Relaxed point defects in Li2PoO4 (P4122)

Each is one defect in a periodic cell, named by the atoms that it adds and removes. Nearby atoms may have rearranged, and its site needn't be the most stable one. Unless it was free, the lattice is the bulk crystal's, which may come from another functional.

One interstitial Cu atom (CuLi16O32Po8, net moment 1 μB), relaxed in r2SCAN with the lattice free:
57
Lattice="-6.0793 -6.0648 0.0698 6.0286 -0.0497 8.8033 -12.2063 12.3775 -17.5697" pbc="T T T"
O -15.01 7.881 -15.462
O -12.179 10.867 -15.384
Po -13.467 9.366 -15.293
Po -15.226 4.962 -13.061
O -13.696 6.202 -13.116
O -10.614 9.443 -12.96
Li -11.039 6.325 -11.236
O -12.15 4.73 -10.827
O -9.403 7.807 -10.78
Li -7.671 10.81 -9.794
O -10.622 2.944 -8.816
O -7.655 6.293 -8.779
Po -9.125 7.591 -8.717
O -7.718 9.149 -8.629
Li -6.043 7.391 -8.504
O -10.68 6.432 -8.324
Li -10.666 4.583 -7.637
O -9.002 1.705 -6.677
O -6.162 7.807 -6.606
Po -7.489 3.19 -6.522
O -6.166 4.643 -6.508
O -9.053 4.6 -6.38
Li -7.331 6.27 -6.43
Li -4.638 7.768 -5.435
O -7.783 3.276 -4.426
Li -6.056 4.988 -4.433
O -4.548 6.21 -4.356
Po -9.037 -1.092 -4.3
O -7.431 0.235 -4.257
Cu -5.908 1.552 -4.322
O -4.708 3.165 -4.119
Li -7.935 1.733 -3.046
O -6.034 1.644 -2.373
O -6.036 -1.5 -2.161
Po -4.784 3.242 -2.074
O -3.279 4.606 -2.109
O -3.215 1.684 -1.991
Li -4.955 0.057 -1.937
Li -1.588 4.619 -1.048
Li -6.071 -4.916 -0.161
O -4.427 -3.135 -0.07
Po -3.073 1.363 0.038
O -4.571 0.086 0.052
O -1.556 0.115 0.086
O -1.62 2.95 0.209
Li -4.504 -1.533 1.225
Li -1.262 -0.045 2.095
O -2.783 -1.552 2.323
Li 1.54 0.689 2.397
O -0.155 1.618 2.557
O -1.369 -2.949 4.282
O 1.532 -0.065 4.273
Li -0.014 -1.342 4.461
Li -1.546 -4.501 5.493
O 2.882 -1.616 6.538
O 0.013 -4.54 6.713
Po 1.279 -3.033 6.682
